Relaxed surfaces of TeBi4Y2O8 (P42/mcm)

Miller indices refer to the conventional cell with roughly a = 5.5 Å, c = 19.9 Å. A slab's termination, or an adsorbate's site, needn't be the most stable one. Unless it was free, the lattice is the bulk crystal's, which may come from another functional.

A (001) slab (16 Bi, 32 O, 4 Te and 8 Y atoms), relaxed in r2SCAN+rVV10 with the first 34 atoms held:
60
Lattice="7.75 0 0 0 7.75 0 0 0 35.8577" pbc="T T F"
Y 1.983 0 12.789
Y 5.767 0 12.789
Y 1.892 3.875 12.789
Y 5.858 3.875 12.789
O 3.875 0 14.136
O 0 3.875 14.136
O 0 0 14.172
O 1.937 1.937 14.176
O 5.812 1.937 14.176
O 3.875 3.875 14.172
O 1.937 5.812 14.176
O 5.812 5.812 14.176
Bi 0 1.916 15.271
Bi 3.875 1.959 15.271
Bi 0 5.834 15.271
Bi 3.875 5.791 15.271
Te 0 0 17.929
Te 3.875 3.875 17.929
Bi 1.916 0 20.587
Bi 5.834 0 20.587
Bi 1.959 3.875 20.587
Bi 5.791 3.875 20.587
O 0 0 21.686
O 3.875 0 21.722
O 1.937 1.937 21.682
O 5.812 1.937 21.682
O 0 3.875 21.722
O 3.875 3.875 21.686
O 1.937 5.812 21.682
O 5.812 5.812 21.682
Y 3.875 1.892 23.068
Y 0 1.983 23.068
Y 0 5.767 23.068
Y 3.875 5.858 23.068
Te 0 0 7.871
Bi 0 1.843 10.295
Bi 3.875 1.931 10.299
Bi 3.875 5.819 10.299
Bi 0 5.907 10.295
O 3.875 0 11.328
O 3.875 3.875 11.331
O 2.022 1.911 11.4
O 5.728 1.911 11.4
O 2.022 5.839 11.4
O 5.728 5.839 11.4
O 0 0 11.506
O 0 3.875 11.514
O 0 3.875 24.344
O 3.875 3.875 24.352
O 0 0 24.526
O 3.875 0 24.529
O 1.964 1.853 24.458
O 5.786 1.853 24.458
O 1.964 5.897 24.458
O 5.786 5.897 24.458
Bi 1.944 0 25.558
Bi 5.806 0 25.558
Bi 2.032 3.875 25.563
Bi 5.718 3.875 25.563
Te 3.875 3.875 27.987

A (001) slab (8 Bi, 16 O, 2 Te and 4 Y atoms), relaxed in r2SCAN+rVV10 with the first 11 atoms held:
30
Lattice="5.4801 0 0 0 5.4801 0 0 0 33.2" pbc="T T F"
Y 1.402 1.402 12.789
Y 4.078 4.078 12.789
O 2.74 2.74 14.136
O 0 0 14.172
O 2.74 0 14.176
O 0 2.74 14.176
Bi 4.125 1.355 15.271
Bi 1.355 4.125 15.271
Te 0 0 17.929
Bi 1.355 1.355 20.587
Bi 4.125 4.125 20.587
Te 0 0 7.851
Bi 4.143 1.337 10.316
Bi 1.337 4.143 10.316
O 2.74 0 11.431
O 0 2.74 11.431
O 0 0 11.472
O 2.74 2.74 11.484
O 0 0 21.705
O 2.74 0 21.703
O 0 2.74 21.703
O 2.74 2.74 21.817
Y 4.09 1.39 23.039
Y 1.39 4.09 23.039
O 0 0 24.463
O 2.74 0 24.479
O 0 2.74 24.479
O 2.74 2.74 24.539
Bi 1.358 1.358 25.509
Bi 4.122 4.122 25.509
